Relaxed crystal structures

CsNi2Se2 (Cmmm), relaxed in r2SCAN:
{"group": "Cmmm", "cell": {"a": 5.688, "b": 14.355, "c": 5.751}, "sites": [["Cs", "2a", 0, 0, 0], ["Cs", "2c", 0.5, 0, 0.5], ["Ni", "8m", 0.25, 0.25, 0.2303], ["Se", "4i", 0, 0.3468, 0], ["Se", "4j", 0, 0.1675, 0.5]]}

KNi2Se2 (I4/mmm), relaxed in PBEsol:
{"group": "I4/mmm", "cell": {"a": 3.875, "c": 12.777}, "sites": [["K", "2a", 0, 0, 0], ["Ni", "4d", 0, 0.5, 0.25], ["Se", "4e", 0, 0, 0.3532]]}
